Relaxed surfaces of TbScBr3 (Pbam)

Miller indices refer to the conventional cell with roughly a = 12.8 Å, b = 13.1 Å, c = 3.7 Å. A slab's termination, or an adsorbate's site, needn't be the most stable one. Unless it was free, the lattice is the bulk crystal's, which may come from another functional.

A (110) slab (24 Br, 8 Sc and 8 Tb atoms), relaxed in r2SCAN+rVV10:
40
Lattice="3.8134 0 0 0 18.2801 0 0 0 33.1048" pbc="T T F"
Br 0 17.158 7.645
Br 1.907 7.322 9.084
Sc 1.907 17.47 9.497
Br 1.907 1.825 9.559
Br 1.907 11.082 9.783
Br 1.907 14.984 10.382
Tb 0 9.006 10.48
Br 0 4.488 11.125
Sc 1.907 6.35 11.59
Tb 0 1.242 11.675
Tb 0 16.203 12.21
Sc 1.907 11.088 12.465
Br 0 12.977 12.786
Br 1.907 2.464 13.528
Tb 0 8.399 13.766
Br 1.907 6.238 14.205
Sc 1.907 18.242 14.315
Br 1.907 15.62 14.352
Br 1.907 10.262 14.948
Br 0 0.304 16.251
Br 0 7.792 16.854
Br 1.907 16.114 18.157
Sc 1.907 8.133 18.79
Br 1.907 10.755 18.753
Br 1.907 1.857 18.9
Tb 0 17.976 19.338
Br 1.907 5.631 19.577
Br 0 13.398 20.319
Sc 1.907 15.288 20.64
Tb 0 10.172 20.894
Tb 0 6.854 21.43
Sc 1.907 1.746 21.515
Br 0 3.608 21.98
Tb 0 17.37 22.625
Br 1.907 11.392 22.723
Br 1.907 15.294 23.322
Br 1.907 6.27 23.546
Sc 1.907 8.905 23.608
Br 1.907 0.774 24.021
Br 0 9.218 25.46

A (010) slab (12 Br, 4 Sc and 4 Tb atoms), relaxed in r2SCAN+rVV10:
20
Lattice="3.8134 0 0 0 12.7774 0 0 0 28.4844" pbc="T T F"
Br 1.907 6.412 7.716
Br 0 9.895 8.41
Sc 1.907 8.398 9.541
Tb 0 5.477 9.69
Br 1.907 3.291 9.938
Br 1.907 9.546 11.913
Sc 1.907 4.428 12.364
Tb 0 7.401 12.392
Br 0 2.809 13.435
Br 1.907 12.616 14.219
Br 1.907 6.228 14.266
Br 0 9.198 15.05
Tb 0 1.013 16.092
Sc 1.907 10.817 16.121
Br 1.907 3.157 16.572
Br 1.907 9.68 18.547
Tb 0 11.866 18.794
Sc 1.907 2.009 18.944
Br 0 3.506 20.074
Br 1.907 0.024 20.769

A (100) slab (12 Br, 4 Sc and 4 Tb atoms), relaxed in r2SCAN+rVV10:
20
Lattice="3.8134 0 0 0 13.0728 0 0 0 28.8703" pbc="T T F"
Br 0 2.465 7.664
Br 1.907 12.032 8.149
Sc 1.907 1.432 9.225
Tb 0 11.791 10.316
Br 1.907 3.289 11.093
Br 1.907 9.803 11.268
Tb 0 1.415 12.244
Sc 1.907 11.671 13.186
Br 0 4.011 14.104
Br 1.907 0.918 14.404
Br 1.907 7.454 14.466
Br 0 10.547 14.766
Sc 1.907 5.135 15.684
Tb 0 7.951 16.626
Br 1.907 3.267 17.603
Br 1.907 9.826 17.778
Tb 0 5.255 18.554
Sc 1.907 7.969 19.645
Br 1.907 5.495 20.721
Br 0 9.002 21.206

A (021) slab (48 Br, 16 Sc and 16 Tb atoms), relaxed in r2SCAN+rVV10:
80
Lattice="12.7774 0 0 0 15.1349 0 0 0 29.4899" pbc="T T F"
Br 3.59 2.013 7.338
Br 2.799 9.58 7.338
Br 2.861 5.83 7.798
Br 3.528 13.397 7.798
Sc 4.2 3.874 9.009
Br 6.44 5.199 9.031
Sc 2.188 11.442 9.009
Br 12.727 12.766 9.031
Tb 5.171 0.469 9.09
Tb 1.217 8.037 9.09
Br 12.723 5.51 9.801
Br 6.443 13.077 9.801
Tb 7.226 2.884 10.403
Tb 11.94 10.451 10.403
Sc 11.042 7.155 10.871
Sc 8.124 14.723 10.871
Br 3.264 7.551 11.063
Br 3.125 15.118 11.063
Br 2.791 3.917 11.212
Br 3.597 11.484 11.212
Br 9.267 5.245 11.581
Br 9.899 12.813 11.581
Br 9.471 1.631 11.774
Br 9.695 9.198 11.774
Sc 4.399 1.963 12.233
Sc 1.989 9.53 12.233
Tb 1.047 6.238 12.479
Tb 5.342 13.805 12.479
Br 6.238 3.682 13.002
Br 0.151 11.249 13.002
Br 12.632 3.622 13.103
Br 6.534 11.19 13.103
Tb 7.363 1.106 13.806
Tb 11.803 8.674 13.806
Sc 10.808 5.285 13.956
Sc 8.359 12.852 13.956
Br 3.187 5.676 14.381
Br 3.202 13.244 14.381
Br 2.819 2.04 14.462
Br 3.57 9.607 14.462
Br 9.208 3.368 15.027
Br 9.958 10.935 15.027
Br 9.591 7.299 15.109
Br 9.576 14.867 15.109
Sc 4.419 0.123 15.534
Sc 1.97 7.691 15.534
Tb 0.974 4.301 15.684
Tb 5.414 11.869 15.684
Br 6.244 1.786 16.387
Br 0.145 9.353 16.387
Br 12.627 1.726 16.488
Br 6.54 9.294 16.488
Tb 11.731 6.738 17.011
Tb 7.436 14.305 17.011
Sc 10.788 3.445 17.257
Sc 8.378 11.013 17.257
Br 3.083 3.777 17.716
Br 3.306 11.344 17.716
Br 2.878 0.163 17.909
Br 3.51 7.73 17.909
Br 9.18 1.491 18.278
Br 9.986 9.058 18.278
Br 9.513 5.425 18.427
Br 9.653 12.992 18.427
Sc 1.736 5.82 18.619
Sc 4.653 13.387 18.619
Tb 0.837 2.524 19.086
Tb 5.552 10.092 19.086
Br 0.054 7.466 19.688
Br 6.335 15.033 19.688
Tb 11.56 4.939 20.4
Tb 7.606 12.506 20.4
Br 0.051 0.209 20.459
Sc 10.589 1.533 20.481
Br 6.338 7.776 20.459
Sc 8.577 9.101 20.481
Br 9.916 7.145 21.692
Br 9.25 14.713 21.692
Br 9.979 3.395 22.152
Br 9.188 10.962 22.152

A (201) slab (48 Br, 16 Sc and 16 Tb atoms), relaxed in r2SCAN+rVV10:
80
Lattice="13.0728 0 0 0 14.8805 0 0 0 28.3436" pbc="T T F"
Br 3.05 2.913 7.335
Br 3.486 10.353 7.335
Br 3.914 6.524 7.725
Br 2.622 13.964 7.725
Br 12.229 0.622 8.45
Br 7.38 8.062 8.45
Sc 1.643 1.325 8.798
Tb 1.597 4.871 8.751
Sc 4.893 8.766 8.798
Tb 4.939 12.311 8.751
Br 5.564 0.227 9.326
Br 0.972 7.667 9.326
Tb 11.888 3.117 9.697
Tb 7.721 10.558 9.697
Sc 11.827 6.553 10.065
Sc 7.782 13.994 10.065
Br 9.082 1.436 10.521
Br 10.528 8.876 10.521
Br 9.865 4.962 10.706
Br 9.744 12.402 10.706
Br 3.359 4.793 11.022
Br 3.178 12.233 11.022
Br 2.498 0.856 11.231
Br 4.039 8.296 11.231
Sc 1.438 3.273 11.969
Sc 5.098 10.713 11.969
Tb 1.409 6.708 12.108
Tb 5.127 14.148 12.108
Br 12.167 2.173 12.424
Br 7.442 9.613 12.424
Br 5.611 2.125 12.559
Br 0.926 9.565 12.559
Sc 7.95 1.079 13.091
Tb 11.684 4.975 13.061
Sc 11.659 8.52 13.091
Tb 7.925 12.415 13.061
Br 9.059 3.424 13.905
Br 10.55 10.865 13.905
Br 9.772 6.959 14.012
Br 9.837 14.4 14.012
Br 3.301 6.722 14.331
Br 3.236 14.162 14.331
Br 2.523 2.817 14.438
Br 4.014 10.257 14.438
Tb 5.148 1.266 15.282
Sc 1.414 5.162 15.253
Tb 1.388 8.706 15.282
Sc 5.122 12.602 15.253
Br 12.147 4.116 15.785
Br 7.462 11.556 15.785
Br 5.63 4.068 15.92
Br 0.906 11.508 15.92
Tb 11.663 6.973 16.236
Tb 7.946 14.414 16.236
Sc 7.975 2.968 16.375
Sc 11.634 10.409 16.375
Br 9.034 5.385 17.113
Br 10.575 12.826 17.113
Br 9.895 1.448 17.322
Br 9.714 8.888 17.322
Br 3.329 1.279 17.637
Br 3.208 8.719 17.637
Br 2.545 4.805 17.823
Br 3.991 12.245 17.823
Sc 1.246 7.128 18.279
Sc 5.291 14.568 18.279
Tb 5.352 3.124 18.647
Tb 1.185 10.564 18.647
Br 12.101 6.014 19.018
Br 7.508 13.454 19.018
Sc 8.179 4.916 19.546
Sc 11.43 12.356 19.546
Tb 8.134 1.37 19.592
Tb 11.476 8.81 19.592
Br 5.693 5.619 19.893
Br 0.844 13.059 19.893
Br 9.159 7.158 20.619
Br 10.45 14.598 20.619
Br 9.586 3.328 21.009
Br 10.023 10.768 21.009

A (311) slab (48 Br, 16 Sc and 16 Tb atoms), relaxed in r2SCAN+rVV10:
80
Lattice="13.6177 0 0 -3.2036 16.8486 0 0 0 27.7093" pbc="T T F"
Br -0.234 13.749 7.442
Br 0.236 6.369 8.632
Br 0.591 10.132 8.59
Br 3.676 1.986 8.716
Tb 0.764 15.921 8.9
Br 10.295 3.849 9.111
Br 10.862 11.003 9.302
Tb 11.992 8.344 9.407
Br 7.098 11.755 9.479
Sc 1.013 12.661 9.496
Sc 8.686 9.656 9.711
Br 0.196 2.623 9.856
Tb 9.275 6.269 10.054
Sc 5.803 1.6 10.214
Sc 12.463 4.842 10.163
Br 6.861 7.843 10.19
Br 3.407 12.135 10.306
Br -1.74 16.069 10.391
Br 6.63 4.184 10.478
Tb 3.306 14.944 10.665
Tb 2.608 1.667 11.489
Br 7.768 0.583 11.57
Br 2.714 4.576 11.608
Br -0.432 12.438 11.686
Br -0.501 8.869 11.985
Br 9.723 13.307 12.009
Sc 0.01 15.102 12.117
Tb 10.71 10.552 12.236
Sc 7.488 11.954 12.17
Br 5.915 14.174 12.224
Br -0.791 4.96 12.738
Sc 4.982 4.033 12.791
Sc 11.249 7.188 12.765
Tb 8.033 8.519 12.846
Br 9.038 5.774 12.885
Br 5.676 10.234 12.932
Tb 5.327 0.62 13.339
Br 2.284 14.544 13.328
Br 0.411 1.658 13.375
Br 5.556 6.63 13.36
Br 6.799 2.969 14.334
Br -1.549 14.846 14.349
Tb 1.884 4.007 14.37
Br 1.723 6.932 14.381
Br -1.669 11.242 14.777
Br 8.587 15.702 14.824
Sc 2.228 0.594 14.918
Tb 9.591 12.957 14.864
Sc 6.375 14.287 14.944
Br 4.798 16.516 14.972
Br 11.709 7.302 15.485
Sc 10.137 9.522 15.54
Tb 6.915 10.924 15.473
Sc 3.997 6.374 15.592
Br 7.902 8.169 15.7
Br 4.508 12.607 15.724
Br 4.439 9.038 16.023
Br 4.497 0.051 16.102
Br -0.557 4.044 16.139
Tb 4.603 2.96 16.22
Tb 0.701 6.532 17.044
Br 0.58 0.443 17.231
Br 5.747 5.407 17.318
Br 0.6 9.341 17.404
Sc 1.407 3.028 17.495
Br 10.764 13.633 17.519
Sc 5.162 16.634 17.546
Tb 8.349 15.207 17.655
Br 7.015 2.004 17.854
Sc 8.939 11.82 17.998
Sc 2.994 8.815 18.213
Br 10.526 9.72 18.23
Tb 5.632 13.132 18.302
Br 6.763 10.473 18.407
Br 10.534 0.778 18.599
Tb 3.243 5.554 18.809
Br 3.535 2.641 18.993
Br 3.416 11.344 19.119
Br 3.771 15.107 19.077
Br 4.241 7.727 20.268

A (311) slab (48 Br, 16 Sc and 16 Tb atoms), relaxed in r2SCAN+rVV10:
80
Lattice="13.6177 0 0 -3.2036 16.8486 0 0 0 27.7093" pbc="T T F"
Br -0.199 13.736 7.439
Br 0.614 10.12 8.601
Br 3.676 1.984 8.711
Br 0.307 6.379 8.708
Tb 0.756 15.928 8.889
Br 10.271 3.752 9.276
Br 10.88 10.987 9.311
Tb 11.991 8.31 9.43
Br 7.112 11.751 9.473
Sc 1.009 12.633 9.507
Sc 8.697 9.65 9.714
Br 0.21 2.617 9.844
Tb 9.294 6.255 10.041
Sc 5.803 1.606 10.213
Sc 12.467 4.845 10.17
Br 6.875 7.832 10.189
Br 3.424 12.155 10.273
Br -1.736 16.06 10.388
Br 6.604 4.185 10.476
Tb 3.31 14.955 10.671
Tb 2.606 1.666 11.486
Br 7.771 0.59 11.565
Br 2.707 4.573 11.61
Br -0.415 12.431 11.703
Br -0.499 8.867 12.005
Br 9.735 13.305 12.012
Sc 0.014 15.104 12.12
Tb 10.716 10.549 12.245
Sc 7.499 11.951 12.164
Br 5.922 14.176 12.203
Sc 4.976 4.031 12.794
Br -0.799 4.95 12.75
Sc 11.251 7.189 12.785
Tb 8.039 8.515 12.842
Br 9.04 5.767 12.875
Br 5.681 10.23 12.918
Tb 5.337 0.624 13.344
Br 2.29 14.548 13.327
Br 0.412 1.652 13.371
Br 5.548 6.629 13.359
Br 6.798 2.976 14.338
Tb 1.874 4.004 14.366
Br 1.717 6.928 14.382
Br -1.542 14.847 14.351
Br -1.675 11.245 14.791
Br 8.584 15.709 14.835
Sc 2.235 0.596 14.915
Tb 9.585 12.961 14.867
Sc 6.374 14.287 14.924
Br 4.806 16.526 14.959
Br 11.702 7.3 15.507
Sc 10.126 9.525 15.545
Tb 6.909 10.926 15.464
Sc 3.993 6.372 15.589
Br 7.89 8.171 15.698
Br 4.506 12.609 15.704
Br 4.422 9.045 16.006
Br 4.503 0.054 16.099
Br -0.56 4.037 16.144
Tb 4.604 2.961 16.223
Tb 0.697 6.521 17.039
Br 0.606 0.442 17.233
Br 5.743 5.416 17.321
Br 0.583 9.321 17.437
Sc 1.407 3.021 17.496
Br 10.749 13.644 17.521
Sc 5.158 16.631 17.539
Tb 8.331 15.221 17.669
Br 7.001 2.01 17.865
Sc 8.928 11.826 17.995
Sc 2.998 8.843 18.202
Br 10.513 9.725 18.237
Tb 5.633 13.166 18.279
Br 10.557 0.875 18.433
Br 6.744 10.489 18.399
Tb 3.251 5.548 18.82
Br 3.535 2.644 18.998
Br 3.7 15.097 19.002
Br 3.393 11.356 19.109
Br 4.206 7.74 20.27

A (120) slab (24 Br, 8 Sc and 8 Tb atoms), relaxed in r2SCAN+rVV10 with the first 24 atoms held:
40
Lattice="3.8134 0 0 0 28.7045 0 0 0 30.8244" pbc="T T F"
Br 1.907 8.651 12.152
Br 1.907 23.077 12.189
Tb 0 3.906 12.321
Tb 0 25.207 12.766
Br 0 14.779 13.509
Sc 1.907 6.522 13.679
Br 0 1.061 13.834
Sc 1.907 27.839 14.092
Br 1.907 18.176 14.377
Br 1.907 4.042 14.525
Sc 1.907 23.084 14.81
Br 0 21.157 15.068
Sc 1.907 15.697 15.223
Br 0 7.44 15.393
Tb 0 25.716 16.136
Tb 0 18.313 16.581
Br 1.907 27.847 16.713
Br 1.907 13.567 16.75
Br 1.907 23.85 17.315
Br 1.907 9.745 17.406
Br 1.907 5.747 18.008
Br 1.907 20.027 17.971
Tb 0 15.282 18.14
Tb 0 7.878 18.585
Br 0 3.58 7.644
Br 1.907 6.982 8.671
Sc 1.907 4.37 9.344
Tb 0 6.872 10.848
Br 1.907 2.23 10.893
Br 1.907 26.985 11.518
Sc 1.907 17.931 19.573
Br 0 12.42 19.697
Sc 1.907 10.51 19.922
Br 1.907 15.417 20.338
Sc 1.907 5.689 20.647
Br 0 3.836 20.966
Br 0 18.809 21.227
Tb 0 8.359 21.845
Br 1.907 10.42 22.606
Br 1.907 6.625 23.175

A (131) slab (48 Br, 16 Sc and 16 Tb atoms), relaxed in r2SCAN+rVV10 with the first 38 atoms held:
80
Lattice="13.3343 0 0 3.2717 17.0608 0 0 0 29.1536" pbc="T T F"
Tb 6.26 15.322 12.07
Sc 2.615 1.746 12.25
Br 10.615 13.624 12.342
Br 11.573 4.003 12.438
Tb 13.196 6.426 12.505
Br 6.792 12.485 12.495
Br 3.403 11.288 12.768
Br 7.508 0.444 13.064
Sc 14.66 9.559 13.106
Sc 9.827 5.78 13.248
Br 3.645 14.894 13.29
Br 7.751 4.051 13.586
Tb 11.291 8.912 13.848
Br 4.361 2.853 13.858
Br 12.914 11.335 13.916
Br 0.538 1.714 14.011
Sc 8.538 13.592 14.104
Tb 4.893 0.017 14.284
Br 8.677 7.785 14.482
Br 1.386 5.205 14.672
Tb 5.169 12.974 14.87
Sc 4.796 16.459 15.05
Br 9.524 11.276 15.142
Br 10.483 1.655 15.238
Tb 12.106 4.078 15.305
Br 5.702 10.137 15.295
Br 2.312 8.94 15.568
Sc 13.57 7.211 15.906
Br 9.689 15.157 15.864
Sc 8.737 3.432 16.048
Br 2.555 12.547 16.09
Br 6.66 1.703 16.386
Tb 10.201 6.565 16.648
Br 3.27 0.505 16.658
Br 11.824 8.988 16.716
Br 16.054 16.427 16.811
Sc 7.448 11.244 16.904
Tb 7.075 14.73 17.084
Br 3.269 2.635 7.475
Br 2.804 10.35 8.331
Br 2.768 6.432 8.447
Tb 4.264 0.828 9.37
Sc 3.601 4.123 9.623
Br 12.667 6.311 9.587
Br 7.895 14.973 9.593
Tb 14.418 8.6 9.677
Br 13.747 13.355 9.948
Br 4.396 13.594 9.988
Br 1.607 0.191 10.364
Sc 2.504 11.87 10.398
Sc 11.002 8.028 10.611
Br 8.953 6.37 10.717
Br 5.512 5.226 10.929
Tb 12.413 11.165 11.06
Br 1.533 4.02 11.238
Sc 9.49 15.964 11.428
Tb 6.011 2.495 11.529
Br 9.783 10.126 11.607
Br 2.509 7.531 11.921
Br 7.554 5.459 17.233
Br 13.614 2.864 17.546
Tb 4.052 10.496 17.625
Sc 3.845 14.087 17.725
Br 8.53 8.97 17.916
Tb 10.984 1.825 18.093
Br 4.551 7.765 18.224
Br 14.444 6.62 18.437
Sc 12.395 4.963 18.543
Sc 7.558 1.12 18.756
Br 8.455 12.799 18.789
Br 8.938 16.457 19.165
Br 12.922 16.696 19.206
Tb 8.979 4.391 19.476
Sc 6.462 8.867 19.53
Br 10.73 6.679 19.567
Br 5.439 15.078 19.56
Tb 5.799 12.162 19.783
Br 7.294 6.558 20.707
Br 7.259 2.64 20.823
Br 6.793 10.356 21.678

A (210) slab (24 Br, 8 Sc and 8 Tb atoms), relaxed in r2SCAN+rVV10 with the first 26 atoms held:
40
Lattice="3.8134 0 0 0 29.1008 0 0 0 31.5225" pbc="T T F"
Tb 0 24.646 12.268
Br 0 27.83 12.764
Tb 0 3.35 13.351
Br 0 11.916 13.43
Br 1.907 5.551 13.528
Br 1.907 20.073 13.542
Sc 1.907 0.425 13.713
Sc 1.907 22.563 14.352
Br 1.907 25.184 14.408
Br 1.907 9.003 15.296
Sc 1.907 11.623 15.352
Sc 1.907 4.66 15.991
Br 1.907 14.114 16.163
Br 1.907 28.636 16.177
Br 0 22.27 16.274
Tb 0 1.736 16.353
Br 0 6.357 16.94
Tb 0 9.54 17.437
Br 1.907 19.347 17.352
Tb 0 12.901 18.008
Br 1.907 3.094 18.093
Br 0 16.084 18.504
Tb 0 20.705 19.091
Br 1.907 8.327 19.282
Br 1.907 22.906 19.268
Sc 1.907 17.781 19.453
Br 0 23.521 7.71
Sc 1.907 23.302 9.568
Br 1.907 20.606 9.72
Br 1.907 25.805 10.399
Br 1.907 2.108 11.577
Tb 0 21.372 11.756
Br 1.907 13.436 20.144
Sc 1.907 10.803 20.177
Sc 1.907 22.061 21.769
Br 0 10.496 22.021
Br 1.907 16.943 21.999
Tb 0 19.14 21.995
Br 0 23.683 22.71
Br 1.907 20.319 23.831

A (230) slab (36 Br, 12 Sc and 12 Tb atoms), relaxed in r2SCAN+rVV10 with the first 36 atoms held:
60
Lattice="3.8134 0 0 0 46.4 0 0 0 31.0933" pbc="T T F"
Tb 0 1.588 12.347
Br 1.907 33.41 12.577
Br 1.907 6.317 12.775
Sc 1.907 30.844 13.105
Sc 1.907 43.032 13.506
Br 0 44.976 13.492
Br 0 36.281 13.637
Sc 1.907 38.225 13.622
Sc 1.907 4.013 14.023
Br 1.907 28.54 14.353
Br 1.907 24.665 14.525
Br 1.907 1.447 14.551
Br 1.907 20.624 14.621
Tb 0 33.269 14.781
Br 0 12.226 14.89
Tb 0 40.67 15.268
Tb 0 22.665 15.46
Br 0 4.709 15.838
Tb 0 30.066 15.947
Br 1.907 42.711 16.107
Br 1.907 15.488 16.177
Br 1.907 38.67 16.203
Br 1.907 34.795 16.375
Sc 1.907 12.922 16.705
Sc 1.907 25.11 17.106
Br 0 27.054 17.092
Br 0 18.359 17.237
Sc 1.907 20.303 17.222
Sc 1.907 32.491 17.623
Br 1.907 10.618 17.953
Br 1.907 6.743 18.125
Br 1.907 2.702 18.221
Br 1.907 29.925 18.151
Tb 0 15.347 18.381
Tb 0 22.748 18.868
Tb 0 4.743 19.06
Br 0 1.86 7.664
Br 1.907 5.099 9.112
Sc 1.907 2.423 9.452
Br 1.907 0.104 10.719
Br 1.907 42.496 10.873
Br 1.907 38.647 10.964
Tb 0 4.717 11.258
Br 0 30.185 11.342
Tb 0 40.593 11.957
Br 0 33.15 19.385
Tb 0 12.161 19.558
Br 1.907 24.719 19.785
Br 1.907 20.822 19.875
Br 1.907 16.882 19.965
Sc 1.907 7.192 20.716
Br 0 9.117 20.738
Sc 1.907 2.315 20.832
Br 0 0.437 20.921
Sc 1.907 14.611 21.307
Br 1.907 12.019 21.752
Tb 0 4.815 22.356
Br 0 15.277 23.055
Br 1.907 6.765 23.368
Br 1.907 2.928 23.458

A (011) slab (36 Br, 12 Sc and 12 Tb atoms), relaxed in r2SCAN+rVV10:
60
Lattice="12.7774 0 0 0 13.6177 0 0 0 26.3712" pbc="T T F"
Br 6.522 2.768 7.475
Br 10.751 11.707 7.739
Br 3.328 4.991 8.108
Tb 0.808 11.82 8.239
Sc 8.14 4.396 8.56
Br 9.357 6.64 8.65
Br 3.476 1.333 9.22
Sc 4.533 6.877 9.316
Br 6.219 8.785 9.3
Br 12.76 9.152 9.279
Tb 11.615 0.339 9.412
Br 9.982 2.805 9.642
Br 3.01 11.198 9.939
Tb 5.265 3.755 9.955
Sc 10.74 10.571 10.269
Tb 7.351 6.511 10.829
Br 9.387 12.752 10.798
Sc 2.024 13.504 10.867
Br 2.816 7.624 11.154
Br 6.483 1.482 11.314
Br 0.196 1.656 11.49
Br 9.165 8.996 11.608
Tb 0.958 10.239 11.815
Sc 8.245 3.314 11.91
Br 3.161 3.787 11.954
Br 9.487 5.519 12.569
Sc 4.441 5.953 12.661
Tb 11.683 12.853 12.692
Br 3.56 0.265 13.062
Br 12.638 7.865 13.135
Br 6.249 7.757 13.236
Br 9.948 1.738 13.31
Tb 5.294 2.769 13.679
Sc 10.829 9.668 13.71
Br 3.098 10.102 13.802
Br 9.55 11.834 14.417
Sc 1.857 12.307 14.461
Tb 7.347 5.383 14.557
Br 2.777 6.625 14.763
Br 6.584 0.348 14.882
Br 0.094 0.522 15.057
Br 9.205 7.997 15.218
Sc 8.413 2.117 15.505
Tb 0.962 9.11 15.543
Br 2.998 2.869 15.573
Sc 4.351 5.05 16.102
Br 9.399 4.423 16.432
Tb 11.654 11.866 16.417
Br 3.593 12.816 16.729
Tb 5.227 1.664 16.959
Br 6.371 6.469 17.092
Br 12.608 6.836 17.071
Sc 10.922 8.744 17.055
Br 9.865 0.67 17.151
Br 2.969 8.981 17.721
Sc 1.751 11.225 17.811
Tb 7.197 3.801 18.132
Br 9.717 10.63 18.263
Br 4.362 3.914 18.632
Br 0.133 12.853 18.897

A (101) slab (36 Br, 12 Sc and 12 Tb atoms), relaxed in r2SCAN+rVV10:
60
Lattice="13.0728 0 0 0 13.3343 0 0 0 26.5462" pbc="T T F"
Br 0.882 3.404 7.554
Br 8.035 8.544 7.681
Br 9.959 0.662 8.441
Tb 5.435 7.565 8.442
Br 3.175 0.348 8.518
Sc 11.821 2.396 8.488
Br 12.216 11.003 9.321
Br 10.546 4.55 9.404
Tb 8.108 6.212 9.446
Br 5.514 10.397 9.393
Br 4.004 3.933 9.571
Sc 1.342 12.274 9.573
Tb 1.53 2.157 10.159
Sc 7.968 9.724 10.203
Br 3.339 7.596 10.37
Br 9.978 8.114 10.584
Tb 11.703 0.176 10.789
Sc 5.087 5.732 11.168
Br 8.961 11.842 11.339
Br 0.947 4.731 11.415
Br 7.398 4.566 11.598
Br 2.472 11.004 11.576
Sc 11.745 3.515 11.83
Tb 5.182 9.166 12.024
Br 3.344 1.495 12.328
Br 9.835 1.808 12.345
Tb 8.013 7.318 12.688
Sc 1.388 13.179 12.912
Br 10.568 5.631 13.052
Br 5.579 11.776 13.279
Br 12.115 12.042 13.267
Br 4.032 4.853 13.494
Sc 7.924 10.639 13.634
Tb 1.476 3.166 13.858
Br 3.299 8.677 14.201
Br 9.88 8.989 14.218
Tb 11.719 1.318 14.522
Sc 5.208 6.969 14.716
Br 0.862 5.918 14.948
Br 9.008 12.815 14.971
Br 7.484 5.753 15.131
Br 2.424 11.977 15.207
Sc 11.623 4.752 15.378
Tb 5.166 10.308 15.757
Br 3.442 2.371 15.962
Br 9.876 2.889 16.176
Sc 1.432 0.76 16.343
Tb 8.066 8.327 16.387
Br 10.54 6.551 16.976
Sc 7.879 11.545 16.973
Tb 1.572 4.272 17.1
Br 4.009 5.934 17.142
Br 12.05 0.087 17.154
Br 5.68 12.815 17.225
Br 9.712 10.136 18.028
Tb 11.971 2.92 18.104
Sc 5.284 8.088 18.058
Br 3.423 9.822 18.105
Br 1.498 1.94 18.865
Br 7.419 7.08 18.992
